Relaxed structures from a DFT study of interstitial H near the interface of pseudomorphic Si on Si0.75Ge0.25(001)

They can include metastable forms and reference structures, such as a clean host or a free molecule. Learned potentials proposed many of the starting structures, and made any amorphous part.

A periodic cell (Ge60HSi420, charge +1), relaxed in HSE06:
481
Lattice="12.287 12.287 0 -12.287 12.287 0 0 0 32.6992" pbc="T T T"
Si -0.622 1.873 0.68
Si 3.063 3.061 0.701
Ge -1.853 5.53 0.703
Si 1.846 6.748 0.702
Si -6.768 7.998 0.699
Si 5.518 8.001 0.699
Ge -3.083 9.219 0.708
Ge 9.202 9.219 0.706
Ge 0.635 10.404 0.685
Si -7.979 11.67 0.705
Si 4.308 11.672 0.71
Si -4.3 12.89 0.677
Si 7.985 12.891 0.679
Si -0.617 14.159 0.685
Si 3.064 15.346 0.705
Si -5.548 16.616 0.679
Si 6.738 16.615 0.682
Ge -1.85 17.81 0.706
Si 1.843 19.024 0.694
Ge 0.632 22.687 0.677
Si 2.426 4.894 2.042
Si -6.126 6.167 2.039
Si 6.163 6.167 2.036
Si 2.426 17.18 2.045
Ge 0.002 0.022 2.061
Si -1.228 3.668 2.081
Si -2.447 7.378 2.107
Si 1.242 8.557 2.095
Si -7.387 9.828 2.069
Si 4.901 9.829 2.073
Si -3.739 11.082 2.072
Si 8.545 11.08 2.071
Ge 0.014 12.314 2.072
Si -8.598 13.512 2.057
Si 3.692 13.513 2.065
Ge -4.907 14.754 2.061
Ge 7.373 14.753 2.065
Si -1.216 15.953 2.09
Si -2.448 19.662 2.102
Si 1.231 20.832 2.079
Si 0.593 4.327 3.42
Ge 4.286 5.554 3.412
Si -4.304 6.774 3.413
Si 3.067 9.222 3.444
Si -5.556 10.447 3.437
Si 6.729 10.45 3.438
Si -10.413 12.898 3.428
Si 1.882 12.902 3.445
Si -6.769 14.099 3.425
Si 5.517 14.098 3.438
Si 0.607 16.601 3.436
Ge 4.288 17.832 3.415
Si -4.305 19.062 3.411
Si 3.06 21.483 3.42
Si -3.045 3.059 3.451
Si -0.598 7.968 3.454
Ge -1.886 11.675 3.474
Ge 10.396 11.676 3.472
Si -3.039 15.344 3.453
Si -0.602 20.249 3.45
Ge 1.183 2.455 4.807
Ge -3.678 4.924 4.823
Si 0.001 6.135 4.827
Si 3.642 7.389 4.812
Si -4.924 8.596 4.758
Si 7.359 8.596 4.755
Si -1.21 9.799 4.797
Si -9.833 11.045 4.75
Si 2.49 11.077 4.793
Si -6.142 12.297 4.798
Si 6.14 12.29 4.808
Ge 1.221 14.744 4.838
Ge -7.361 15.945 4.833
Ge 4.913 15.944 4.847
Ge -3.671 17.213 4.819
Si 0.005 18.419 4.824
Si 3.642 19.671 4.81
Si -1.223 22.08 4.79
Si -2.476 13.544 4.863
Si 9.797 13.543 4.859
Si -8.001 11.654 6.095
Si -0.665 1.846 6.231
Si 3.022 3.132 6.191
Si -1.81 5.516 6.213
Si 1.836 6.749 6.186
Ge -6.755 7.954 6.165
Ge 5.527 7.963 6.165
Ge -3.064 9.159 6.162
Ge 0.626 10.465 6.184
Si 4.299 11.727 6.163
Si -4.323 12.922 6.185
Si 7.952 12.936 6.185
Si -0.645 14.13 6.235
Si 3.058 15.363 6.249
Si -5.519 16.596 6.226
Si 6.768 16.578 6.226
Si -1.805 17.804 6.215
Si 1.838 19.027 6.186
Ge -3.074 21.448 6.163
Ge 0.611 22.738 6.179
Si -8.911 13.422 7.343
Si 1.217 8.579 7.538
Si -4.831 14.78 7.55
Si 1.215 20.857 7.533
Si -1.236 3.686 7.594
Si 2.44 4.932 7.59
Si -2.474 7.312 7.575
Ge -7.366 9.869 7.564
Ge 4.92 9.88 7.555
Ge -3.654 11.074 7.569
Ge 8.599 11.074 7.564
Si 0.003 12.318 7.599
Si 12.232 12.299 7.582
Si 3.69 13.525 7.576
Si 7.368 14.75 7.576
Si -1.199 15.981 7.592
Si 2.461 17.21 7.578
Si -6.145 18.407 7.582
Si 6.14 18.393 7.582
Si -2.474 19.602 7.573
H -7.648 13.722 8.273
Si 0.608 4.311 8.949
Si 4.304 5.509 8.928
Si -4.308 6.708 8.921
Ge 3.029 9.232 8.948
Si -5.502 10.45 8.94
Si 1.852 12.925 8.938
Si 5.527 14.16 8.928
Si 9.205 15.346 8.945
Si 4.307 17.779 8.936
Si -4.305 19.002 8.925
Ge 3.027 21.502 8.948
Ge -0.626 7.99 8.95
Si 6.763 10.451 8.952
Si -1.806 11.684 8.976
Si 10.441 11.674 8.977
Si -10.525 12.897 8.96
Si -3.027 15.363 8.962
Si 0.637 16.597 8.954
Ge -0.626 20.275 8.953
Si -6.442 14.265 9.165
Si 1.258 2.489 10.299
Si -3.724 4.888 10.295
Si 0.024 6.136 10.328
Ge -4.902 8.58 10.318
Ge 7.385 8.586 10.319
Si -9.887 11.074 10.312
Si 2.397 11.091 10.315
Ge 6.173 12.317 10.319
Si -2.446 13.51 10.315
Si 9.818 13.513 10.308
Si 1.274 14.764 10.3
Si 4.914 15.965 10.323
Si -3.71 17.188 10.3
Si 0.032 18.421 10.326
Ge 3.691 7.341 10.352
Si -1.229 9.853 10.354
Ge -6.061 12.264 10.391
Si -7.375 16.034 10.381
Ge 3.695 19.615 10.352
Si -1.233 22.14 10.353
Ge -0.592 1.812 11.682
Si 3.066 3.077 11.704
Ge -1.873 5.56 11.668
Si 1.824 6.735 11.726
Si -6.736 7.945 11.727
Si 5.553 7.949 11.73
Si -3.061 9.246 11.712
Si 9.224 9.249 11.716
Si 0.615 10.438 11.703
Ge -8.037 11.691 11.707
Ge 4.259 11.689 11.696
Si 8.025 12.924 11.723
Ge -0.574 14.102 11.686
Si 3.078 15.372 11.694
Si -5.507 16.607 11.719
Si 6.75 16.583 11.686
Ge -1.861 17.853 11.676
Si 1.827 19.022 11.73
Si 0.612 22.725 11.705
Si -4.212 12.92 11.764
Si 1.252 8.604 13.049
Si 1.253 20.89 13.05
Ge -1.23 3.696 13.103
Si 2.469 4.914 13.077
Si -2.501 7.407 13.066
Ge -7.36 9.798 13.111
Ge 4.925 9.805 13.109
Si -3.656 11.06 13.102
Si 8.61 11.076 13.079
Si 0.018 12.243 13.092
Si -8.642 13.542 13.086
Si 3.646 13.542 13.074
Si -4.888 14.767 13.067
Si 7.39 14.766 13.051
Ge -1.225 15.981 13.105
Si 2.472 17.196 13.075
Si -6.129 18.424 13.102
Si 6.153 18.404 13.083
Si -2.497 19.699 13.07
Si 0.012 24.533 13.089
Si 0.654 4.296 14.441
Si 4.304 5.53 14.446
Si -4.309 6.765 14.443
Ge -0.625 8.02 14.426
Si -1.821 11.66 14.449
Si 10.45 11.664 14.435
Si -10.445 12.863 14.44
Si 1.85 12.865 14.437
Ge 5.529 14.136 14.443
Si 0.659 16.585 14.442
Si 4.304 17.817 14.443
Ge -0.623 20.31 14.431
Si 3.047 9.19 14.469
Si -5.49 10.455 14.471
Si 6.796 10.456 14.467
Ge -6.755 14.136 14.451
Si -3.102 15.394 14.465
Si 9.175 15.389 14.455
Si -4.3 19.061 14.456
Si 3.047 21.477 14.471
Ge 1.242 2.44 15.829
Si -3.697 4.935 15.814
Ge 0.019 6.13 15.837
Si 3.692 7.364 15.814
Si -4.905 8.601 15.811
Si 7.384 8.61 15.816
Si -1.232 9.858 15.84
Si -9.832 11.042 15.811
Si 2.456 11.042 15.809
Si -6.144 12.263 15.835
Si 6.142 12.265 15.83
Ge -2.475 13.519 15.823
Ge 9.808 13.52 15.818
Ge 1.244 14.726 15.827
Si -7.369 16.007 15.833
Si 4.918 16.005 15.828
Si -3.693 17.226 15.821
Ge 0.022 18.417 15.838
Si 3.694 19.649 15.813
Si -1.239 22.153 15.833
Si -0.624 1.846 17.214
Si -1.867 5.516 17.191
Si 1.883 6.764 17.206
Si -6.752 7.992 17.163
Si 5.535 7.993 17.162
Si -3.072 9.215 17.176
Si 9.216 9.219 17.18
Si 0.619 10.453 17.179
Si -7.995 11.662 17.17
Si 4.293 11.662 17.168
Si -4.333 12.888 17.205
Si 7.952 12.888 17.202
Si -0.619 14.134 17.217
Si -9.18 15.369 17.2
Si 3.108 15.37 17.198
Si -5.526 16.604 17.178
Si 6.759 16.603 17.175
Si -1.863 17.806 17.196
Si 1.884 19.052 17.206
Si 0.613 22.742 17.176
Si 0 -0.001 18.542
Si -1.238 3.689 18.548
Si 2.468 4.915 18.549
Si -6.143 6.153 18.528
Si 6.145 6.156 18.529
Si -2.458 7.373 18.53
Si 1.237 8.61 18.533
Si -7.374 9.826 18.526
Si 4.913 9.827 18.525
Si -3.693 11.049 18.54
Si 8.594 11.052 18.541
Si 0.001 12.285 18.543
Si -8.59 13.511 18.531
Si 3.697 13.51 18.529
Si -4.922 14.752 18.532
Si 7.365 14.752 18.53
Si 2.469 17.202 18.548
Si -2.456 19.663 18.532
Si 1.235 20.898 18.531
Si -1.236 15.976 18.551
Si 0.614 4.305 19.887
Si 4.309 5.535 19.891
Si -4.301 6.763 19.883
Si -0.611 7.987 19.877
Si -9.213 9.221 19.885
Si 3.075 9.22 19.886
Si -5.536 10.438 19.886
Si 6.752 10.439 19.886
Si -1.846 11.668 19.885
Si 10.441 11.669 19.887
Si -10.439 12.906 19.883
Si 1.849 12.905 19.882
Si -6.756 14.13 19.888
Si 5.531 14.13 19.887
Si -3.08 15.356 19.89
Si 9.206 15.356 19.889
Si 0.616 16.593 19.888
Si 4.31 17.821 19.891
Si -4.301 19.051 19.883
Si -0.61 20.275 19.879
Si 1.229 2.46 21.233
Si -3.69 4.917 21.233
Si 0.001 6.148 21.234
Si 3.687 7.377 21.237
Si -4.918 8.6 21.238
Si 7.369 8.601 21.238
Si -1.229 9.826 21.233
Si -9.826 11.063 21.235
Si 2.461 11.063 21.234
Si -6.142 12.286 21.235
Si 6.145 12.286 21.234
Si -2.461 13.512 21.235
Si 9.826 13.513 21.236
Si 1.23 14.746 21.233
Si -7.37 15.975 21.237
Si 4.917 15.974 21.237
Si -3.69 17.205 21.233
Si 0.002 18.435 21.235
Si 3.686 19.663 21.236
Si -1.229 22.114 21.234
Si -0.615 1.844 22.582
Si 3.07 3.076 22.584
Si -1.844 5.53 22.581
Si 1.843 6.762 22.585
Si -6.759 7.987 22.587
Si 5.528 7.987 22.588
Si -3.072 9.214 22.584
Si 9.215 9.215 22.585
Si 0.614 10.446 22.581
Si -7.986 11.676 22.585
Si 4.302 11.676 22.585
Si -4.3 12.897 22.587
Si 7.986 12.897 22.587
Si -0.615 14.13 22.581
Si 3.071 15.362 22.584
Si -5.528 16.587 22.587
Si 6.758 16.587 22.587
Si -1.844 17.817 22.581
Si 1.843 19.049 22.585
Si 0.614 22.733 22.582
Si -0.002 0.002 23.933
Si -1.23 3.687 23.932
Si 2.455 4.918 23.933
Si -6.145 6.143 23.935
Si 6.142 6.143 23.936
Si -2.458 7.371 23.933
Si 1.227 8.604 23.933
Si -7.372 9.832 23.934
Si 4.915 9.832 23.934
Si -3.686 11.056 23.936
Si 8.601 11.057 23.937
Si -0.001 12.288 23.932
Si -8.602 13.519 23.933
Si 3.685 13.519 23.933
Si -4.914 14.742 23.934
Si 7.373 14.742 23.934
Si -1.23 15.974 23.931
Si 2.456 17.204 23.933
Si -2.458 19.658 23.934
Si 1.227 20.891 23.934
Si -3.072 3.07 25.283
Si 0.613 4.303 25.283
Si 4.298 5.529 25.283
Si -4.3 6.755 25.284
Si -0.616 7.988 25.283
Si -9.216 9.219 25.282
Si 3.071 9.219 25.282
Si -5.53 10.443 25.285
Si 6.757 10.443 25.285
Si -1.843 11.673 25.285
Si 10.444 11.674 25.286
Si -10.446 12.905 25.282
Si 1.841 12.905 25.282
Si -6.759 14.13 25.282
Si 5.528 14.13 25.282
Si -3.072 15.357 25.283
Si 0.613 16.59 25.283
Si 4.299 17.816 25.283
Si -4.3 19.043 25.284
Si -0.616 20.275 25.283
Si 1.227 2.461 26.633
Si -3.689 4.911 26.634
Si -0.003 6.145 26.634
Si 3.684 7.374 26.629
Si -4.914 8.599 26.632
Si 7.373 8.599 26.632
Si -1.229 9.83 26.634
Si -9.831 11.062 26.631
Si 2.457 11.063 26.631
Si -6.146 12.286 26.632
Si 6.14 12.287 26.633
Si -2.458 13.516 26.636
Si 9.829 13.517 26.637
Si 1.228 14.748 26.633
Si -7.374 15.972 26.631
Si 4.913 15.972 26.631
Si -3.689 17.197 26.633
Si -0.003 18.431 26.634
Si 3.684 19.661 26.628
Si -1.23 22.117 26.634
Si -0.614 1.847 27.986
Si 3.072 3.074 27.982
Si -1.847 5.526 27.983
Si 1.843 6.762 27.981
Si -6.759 7.983 27.976
Si 5.528 7.984 27.977
Si -3.072 9.217 27.984
Si 9.213 9.217 27.983
Si 0.616 10.446 27.981
Si -7.99 11.674 27.984
Si 4.297 11.675 27.985
Si -4.305 12.901 27.982
Si 7.981 12.902 27.983
Si -0.614 14.133 27.985
Si 3.072 15.361 27.982
Si -5.534 16.584 27.983
Si 6.753 16.584 27.983
Si -1.847 17.811 27.982
Si 1.843 19.048 27.98
Si 0.616 22.733 27.981
Si 0.003 0.001 29.33
Si -1.231 3.688 29.341
Si 2.458 4.919 29.33
Si 6.134 6.14 29.329
Si -2.464 7.369 29.328
Si 1.232 8.605 29.331
Si -7.371 9.825 29.324
Si 4.916 9.826 29.324
Si -3.688 11.061 29.334
Si 8.597 11.061 29.333
Si 0.005 12.289 29.331
Si -8.602 13.519 29.335
Si 3.685 13.52 29.336
Si -4.922 14.74 29.335
Si 7.364 14.741 29.335
Si -1.231 15.973 29.339
Si 2.458 17.206 29.33
Si 6.133 18.427 29.329
Si -2.465 19.655 29.326
Si 1.231 20.891 29.33
Si 0.62 4.306 30.683
Si 4.294 5.532 30.69
Si -4.314 6.759 30.673
Si -0.616 7.982 30.669
Si -9.205 9.209 30.68
Si 3.081 9.211 30.681
Si -5.535 10.445 30.679
Si 6.751 10.445 30.68
Si -1.84 11.68 30.677
Si 10.445 11.68 30.675
Si -10.443 12.902 30.685
Si 1.844 12.902 30.687
Si -6.764 14.131 30.693
Si 5.523 14.131 30.695
Si -3.08 15.353 30.684
Si 9.206 15.355 30.683
Si 0.62 16.588 30.68
Si 4.294 17.817 30.69
Si -4.314 19.045 30.674
Si -0.618 20.267 30.667
Si 1.228 2.46 32.034
Si -3.719 4.912 32.017
Si 0.019 6.155 32.027
Si 3.683 7.372 32.048
Si -4.947 8.593 32.023
Si 7.339 8.593 32.022
Si -1.233 9.826 32.002
Si -9.792 11.061 32.019
Si 2.497 11.062 32.022
Si -6.145 12.283 32.038
Si 6.14 12.283 32.04
Si -2.454 13.516 32.04
Si 9.828 13.516 32.038
Si 1.23 14.747 32.037
Si -7.388 15.974 32.044
Si 4.899 15.975 32.046
Si -3.716 17.198 32.017
Si 0.016 18.437 32.021
Si 3.682 19.658 32.048
Si -1.237 22.111 31.997

A periodic cell (Ge60HSi420, net moment 1 μB), relaxed in HSE06:
481
Lattice="12.287 12.287 0 -12.287 12.287 0 0 0 32.6992" pbc="T T T"
Si -0.625 1.872 0.681
Si 3.059 3.059 0.705
Ge -1.863 5.532 0.698
Si 1.844 6.746 0.704
Si -6.771 7.998 0.7
Si 5.515 7.997 0.703
Ge -3.087 9.221 0.711
Ge 9.2 9.217 0.708
Ge 0.632 10.403 0.688
Si -7.983 11.67 0.709
Si 4.306 11.67 0.711
Si -4.304 12.89 0.682
Si 7.983 12.889 0.681
Si -0.62 14.158 0.688
Si 3.061 15.344 0.706
Si -5.551 16.612 0.684
Si 6.735 16.615 0.683
Ge -1.853 17.808 0.708
Si 1.837 19.018 0.69
Ge 0.628 22.685 0.679
Si 2.421 4.894 2.043
Si -6.128 6.167 2.04
Si 6.157 6.162 2.041
Si 2.424 17.179 2.045
Ge 0.002 0.022 2.064
Si -1.24 3.672 2.072
Si -2.45 7.378 2.108
Si 1.239 8.556 2.097
Si -7.392 9.826 2.072
Si 4.897 9.826 2.075
Si -3.744 11.082 2.077
Si 8.543 11.079 2.073
Ge 0.009 12.313 2.076
Si -8.602 13.511 2.063
Si 3.688 13.511 2.066
Ge -4.913 14.752 2.07
Ge 7.369 14.752 2.066
Si -1.22 15.951 2.094
Si -2.453 19.659 2.105
Si 1.225 20.824 2.073
Si 0.577 4.329 3.408
Ge 4.282 5.543 3.419
Si -4.308 6.775 3.416
Si 3.065 9.218 3.448
Si -5.563 10.45 3.442
Si 6.727 10.447 3.44
Si -10.417 12.899 3.434
Si 1.88 12.901 3.447
Si -6.774 14.097 3.435
Si 5.514 14.097 3.438
Si 0.605 16.6 3.438
Ge 4.284 17.832 3.416
Si -4.308 19.057 3.415
Si -0.605 20.247 3.45
Si 3.048 21.479 3.413
Si -3.048 3.059 3.451
Si -0.602 7.968 3.457
Ge -1.89 11.678 3.48
Ge 10.395 11.674 3.475
Si -3.042 15.343 3.459
Si -9.831 11.039 4.748
Ge 1.175 2.466 4.796
Ge -3.678 4.925 4.823
Si -0.001 6.133 4.825
Si 3.64 7.383 4.814
Si -4.928 8.598 4.76
Si 7.356 8.592 4.757
Si -1.214 9.8 4.8
Si 2.488 11.075 4.795
Si -6.15 12.295 4.81
Si 6.137 12.288 4.808
Ge 1.22 14.743 4.841
Ge 4.913 15.944 4.847
Ge -3.675 17.21 4.827
Si 0.003 18.42 4.825
Si 3.639 19.673 4.807
Si -1.223 22.078 4.793
Si -2.48 13.545 4.871
Si 9.796 13.543 4.861
Ge -7.373 15.938 4.85
Si -8.021 11.658 6.091
Si -0.663 1.843 6.229
Si 2.999 3.105 6.186
Si -1.811 5.515 6.214
Si 1.836 6.739 6.189
Ge -6.76 7.958 6.167
Ge 5.526 7.955 6.169
Ge -3.069 9.164 6.166
Ge 0.625 10.463 6.187
Si 4.297 11.724 6.164
Si -4.33 12.933 6.192
Si 7.949 12.934 6.184
Si -0.644 14.132 6.239
Si 3.059 15.364 6.25
Si -5.519 16.582 6.233
Si 6.768 16.579 6.227
Si -1.802 17.802 6.218
Si 1.839 19.029 6.186
Ge -3.076 21.445 6.164
Ge 0.611 22.743 6.179
Si -8.945 13.401 7.321
Si 1.216 8.573 7.537
Si 1.215 20.86 7.532
Si -1.234 3.684 7.592
Si 2.448 4.917 7.584
Si -2.474 7.314 7.574
Ge -7.366 9.88 7.558
Ge 4.915 9.873 7.555
Ge -3.66 11.081 7.571
Ge 8.587 11.069 7.563
Si 0.002 12.318 7.601
Si 12.225 12.297 7.588
Si 3.69 13.524 7.576
Si 7.368 14.75 7.575
Si -4.818 14.784 7.573
Si -1.183 15.986 7.599
Si 2.469 17.215 7.578
Si -6.146 18.398 7.585
Si 6.142 18.397 7.58
Si -2.474 19.6 7.574
H -7.663 13.815 8.259
Si 0.613 4.304 8.947
Si 4.307 5.493 8.933
Si -4.306 6.712 8.921
Si -5.509 10.459 8.944
Si -10.532 12.893 8.94
Si 1.852 12.924 8.939
Si 5.527 14.16 8.928
Si 9.207 15.346 8.943
Si 4.313 17.784 8.936
Si -4.304 18.997 8.927
Ge 3.028 21.512 8.944
Ge -0.626 7.988 8.951
Ge 3.027 9.225 8.95
Si 6.755 10.447 8.951
Si -1.807 11.686 8.977
Si 10.429 11.669 8.969
Si -3.015 15.367 8.957
Si 0.651 16.603 8.954
Ge -0.625 20.275 8.951
Si -6.406 14.285 9.188
Si 1.268 2.479 10.292
Si -3.722 4.889 10.292
Si 0.028 6.131 10.324
Ge 3.696 7.333 10.35
Ge -4.9 8.587 10.314
Ge 7.385 8.583 10.319
Si -9.889 11.085 10.308
Si 2.398 11.089 10.314
Ge 6.174 12.317 10.317
Si -2.449 13.513 10.315
Si 9.818 13.51 10.304
Si 1.277 14.765 10.3
Si 4.916 15.967 10.322
Si -3.709 17.183 10.301
Si 0.037 18.423 10.326
Ge 3.698 19.624 10.347
Si -1.236 22.141 10.35
Si -1.228 9.854 10.353
Ge -6.051 12.281 10.388
Si -7.344 16.034 10.393
Ge -0.587 1.811 11.672
Si 3.078 3.079 11.691
Ge -1.87 5.559 11.665
Si 1.828 6.732 11.725
Si -6.733 7.95 11.725
Si 5.555 7.946 11.732
Si -3.059 9.249 11.713
Si 9.225 9.248 11.713
Si 0.617 10.438 11.703
Ge -8.029 11.695 11.693
Ge 4.26 11.689 11.695
Si 8.027 12.924 11.72
Ge -0.574 14.101 11.683
Si 3.08 15.373 11.693
Si -5.505 16.619 11.729
Si 6.752 16.585 11.684
Ge -1.86 17.856 11.672
Si 1.832 19.026 11.727
Si 0.613 22.726 11.698
Si -4.213 12.915 11.764
Si 1.255 8.602 13.046
Si 7.393 14.767 13.049
Si 1.256 20.894 13.046
Ge -1.225 3.693 13.097
Si 2.477 4.91 13.072
Si -2.497 7.407 13.062
Ge -7.357 9.807 13.105
Ge 4.928 9.805 13.107
Si -3.646 11.064 13.107
Si 8.612 11.077 13.077
Si 0.022 12.245 13.091
Si -8.638 13.544 13.076
Si 3.649 13.543 13.073
Si -4.884 14.769 13.062
Ge -1.223 15.983 13.102
Si 2.475 17.199 13.073
Si -6.115 18.432 13.115
Si 6.155 18.408 13.079
Si -2.494 19.701 13.07
Si 0.015 24.534 13.084
Si 0.66 4.296 14.436
Si 4.309 5.532 14.444
Si -4.306 6.767 14.44
Ge -0.622 8.02 14.424
Si 10.453 11.665 14.431
Si -10.44 12.865 14.432
Si 1.853 12.865 14.436
Ge -6.752 14.138 14.445
Ge 5.532 14.137 14.441
Si 0.66 16.586 14.439
Si 4.307 17.819 14.44
Ge -0.618 20.313 14.428
Si 3.05 9.19 14.467
Si -5.485 10.456 14.468
Si 6.799 10.457 14.467
Si -1.813 11.658 14.453
Si -3.101 15.394 14.463
Si 9.18 15.391 14.452
Si -4.292 19.071 14.465
Si 3.052 21.481 14.467
Ge 1.246 2.44 15.824
Si -3.693 4.936 15.811
Ge 0.023 6.128 15.833
Si 3.695 7.363 15.813
Si -4.902 8.603 15.809
Si 7.39 8.617 15.822
Si -1.226 9.857 15.842
Si -9.828 11.045 15.807
Si 2.46 11.042 15.809
Si -6.14 12.265 15.83
Si 6.145 12.267 15.829
Ge -2.471 13.52 15.822
Ge 9.811 13.521 15.815
Ge 1.247 14.728 15.825
Si -7.365 16.006 15.829
Si 4.921 16.006 15.826
Si -3.689 17.228 15.821
Ge 0.024 18.418 15.836
Si 3.696 19.652 15.81
Si -1.235 22.155 15.832
Si -0.62 1.847 17.211
Si -1.864 5.517 17.189
Si 1.885 6.764 17.204
Si -6.749 7.993 17.16
Si 5.538 7.995 17.162
Si -3.069 9.216 17.175
Si 9.222 9.225 17.183
Si 0.623 10.452 17.18
Si -7.992 11.664 17.167
Si 4.296 11.662 17.168
Si -4.33 12.889 17.202
Si 7.956 12.889 17.201
Si -0.616 14.135 17.216
Si -9.177 15.37 17.197
Si 3.11 15.371 17.197
Si -5.523 16.605 17.176
Si 6.763 16.604 17.173
Si -1.86 17.807 17.196
Si 1.887 19.054 17.204
Si 0.617 22.745 17.173
Si 0.003 0.001 18.541
Si -1.236 3.689 18.546
Si 2.471 4.915 18.547
Si -6.14 6.155 18.526
Si 6.147 6.156 18.527
Si -2.455 7.374 18.529
Si 1.241 8.609 18.534
Si -7.372 9.827 18.523
Si 4.916 9.827 18.525
Si -3.691 11.05 18.538
Si 8.598 11.056 18.543
Si 0.004 12.285 18.542
Si -8.588 13.511 18.529
Si 3.699 13.511 18.528
Si -4.919 14.753 18.53
Si 7.367 14.753 18.529
Si 2.472 17.203 18.547
Si -2.453 19.665 18.532
Si 1.237 20.9 18.529
Si -1.233 15.977 18.55
Si 0.616 4.305 19.885
Si 4.311 5.535 19.89
Si -4.299 6.764 19.881
Si -0.609 7.987 19.877
Si -9.211 9.222 19.883
Si 3.078 9.22 19.886
Si -5.533 10.439 19.884
Si 6.754 10.44 19.886
Si -1.844 11.668 19.884
Si 10.444 11.672 19.887
Si -10.437 12.907 19.881
Si 1.851 12.906 19.882
Si -6.754 14.131 19.886
Si 5.533 14.131 19.886
Si -3.078 15.357 19.889
Si 9.209 15.357 19.888
Si 0.619 16.593 19.887
Si 4.312 17.822 19.89
Si -4.299 19.052 19.882
Si -0.607 20.276 19.878
Si 1.23 2.46 21.232
Si -3.689 4.918 21.232
Si 0.002 6.148 21.233
Si 3.689 7.376 21.237
Si -4.917 8.6 21.236
Si 7.371 8.601 21.238
Si -1.228 9.826 21.232
Si -9.825 11.064 21.233
Si 2.463 11.063 21.234
Si -6.14 12.286 21.233
Si 6.147 12.287 21.234
Si -2.459 13.512 21.234
Si 9.828 13.515 21.236
Si 1.231 14.747 21.233
Si -7.369 15.975 21.236
Si 4.918 15.974 21.236
Si -3.688 17.205 21.233
Si 0.003 18.436 21.234
Si 3.687 19.664 21.234
Si -1.227 22.116 21.233
Si -0.614 1.845 22.583
Si 3.071 3.076 22.583
Si -1.843 5.53 22.581
Si 1.844 6.762 22.585
Si -6.758 7.988 22.587
Si 5.529 7.987 22.588
Si -3.072 9.214 22.584
Si 9.216 9.215 22.585
Si 0.615 10.446 22.581
Si -7.985 11.677 22.584
Si 4.303 11.676 22.585
Si -4.3 12.897 22.586
Si 7.988 12.898 22.587
Si -0.614 14.13 22.581
Si 3.072 15.363 22.584
Si -5.527 16.588 22.587
Si 6.759 16.587 22.586
Si -1.843 17.818 22.581
Si 1.845 19.049 22.585
Si 0.615 22.734 22.581
Si -0.001 0.002 23.933
Si -1.229 3.688 23.933
Si 2.456 4.917 23.934
Si -6.145 6.143 23.935
Si 6.142 6.143 23.936
Si -2.458 7.371 23.933
Si 1.228 8.604 23.934
Si -7.372 9.832 23.934
Si 4.915 9.832 23.934
Si -3.686 11.056 23.936
Si 8.601 11.057 23.937
Si -0.001 12.288 23.932
Si -8.602 13.519 23.933
Si 3.685 13.519 23.933
Si -4.914 14.742 23.933
Si 7.373 14.743 23.934
Si -1.23 15.974 23.931
Si 2.456 17.204 23.933
Si -2.458 19.658 23.933
Si 1.227 20.892 23.933
Si -3.072 3.07 25.284
Si 0.613 4.303 25.284
Si 4.298 5.529 25.284
Si -4.3 6.756 25.284
Si -0.616 7.988 25.284
Si -9.217 9.219 25.282
Si 3.071 9.219 25.282
Si -5.53 10.443 25.285
Si 6.757 10.443 25.285
Si -1.843 11.673 25.285
Si 10.444 11.674 25.286
Si -10.446 12.905 25.283
Si 1.841 12.905 25.282
Si -6.759 14.13 25.283
Si 5.528 14.13 25.282
Si -3.072 15.356 25.283
Si 0.612 16.59 25.283
Si 4.298 17.816 25.283
Si -4.3 19.042 25.284
Si -0.616 20.274 25.284
Si 1.226 2.461 26.634
Si -3.69 4.911 26.634
Si -0.003 6.145 26.636
Si 3.683 7.374 26.63
Si -4.915 8.599 26.633
Si 7.371 8.598 26.632
Si -1.23 9.83 26.635
Si -9.832 11.062 26.632
Si 2.456 11.062 26.632
Si -6.148 12.286 26.633
Si 6.139 12.287 26.633
Si -2.459 13.515 26.636
Si 9.828 13.517 26.638
Si 1.226 14.747 26.634
Si -7.375 15.972 26.632
Si 4.912 15.972 26.631
Si -3.691 17.197 26.634
Si -0.004 18.431 26.634
Si 3.682 19.661 26.628
Si -1.231 22.117 26.635
Si -0.615 1.847 27.987
Si 3.071 3.074 27.984
Si -1.848 5.526 27.984
Si 1.842 6.761 27.982
Si -6.761 7.984 27.976
Si 5.527 7.983 27.978
Si -3.074 9.217 27.985
Si 9.212 9.216 27.984
Si 0.615 10.445 27.982
Si -7.991 11.674 27.985
Si 4.296 11.675 27.985
Si -4.306 12.9 27.984
Si 7.98 12.901 27.983
Si -0.616 14.131 27.985
Si 3.071 15.36 27.983
Si -5.535 16.583 27.985
Si 6.751 16.584 27.983
Si -1.849 17.81 27.983
Si 1.841 19.047 27.981
Si 0.614 22.732 27.982
Si 0.001 0.001 29.331
Si -1.233 3.687 29.342
Si 2.456 4.918 29.332
Si 6.131 6.139 29.331
Si -2.466 7.368 29.329
Si 1.23 8.604 29.333
Si -7.373 9.825 29.325
Si 4.914 9.825 29.325
Si -3.69 11.061 29.336
Si 8.595 11.059 29.334
Si 0.002 12.288 29.333
Si -8.605 13.519 29.337
Si 3.683 13.519 29.337
Si -4.925 14.739 29.337
Si 7.361 14.74 29.336
Si -1.235 15.97 29.338
Si 2.455 17.204 29.33
Si 6.129 18.428 29.328
Si -2.468 19.653 29.328
Si 1.229 20.89 29.332
Si 0.618 4.305 30.685
Si 4.292 5.53 30.692
Si -4.319 6.761 30.671
Si -0.619 7.982 30.671
Si -9.208 9.208 30.681
Si 3.08 9.21 30.682
Si -5.538 10.445 30.682
Si 6.749 10.444 30.682
Si -1.842 11.68 30.68
Si 10.442 11.679 30.676
Si -10.446 12.901 30.687
Si 1.842 12.901 30.688
Si -6.766 14.13 30.696
Si 5.521 14.13 30.696
Si -3.083 15.352 30.686
Si 9.203 15.355 30.684
Si 0.616 16.585 30.679
Si 4.291 17.817 30.69
Si -4.316 19.043 30.677
Si -0.621 20.265 30.668
Si 1.226 2.459 32.037
Si -3.726 4.914 32.013
Si 0.015 6.155 32.028
Si -4.95 8.594 32.025
Si 7.336 8.591 32.025
Si -1.236 9.825 32.005
Si -9.794 11.06 32.022
Si 2.494 11.061 32.024
Si -6.149 12.283 32.042
Si 6.138 12.282 32.042
Si -2.458 13.515 32.044
Si 9.825 13.515 32.038
Si 1.226 14.746 32.038
Si -7.391 15.973 32.048
Si 4.895 15.974 32.047
Si -3.72 17.195 32.02
Si 0.011 18.432 32.019
Si 3.679 19.657 32.049
Si -1.24 22.109 31.998
Si 3.68 7.372 32.05
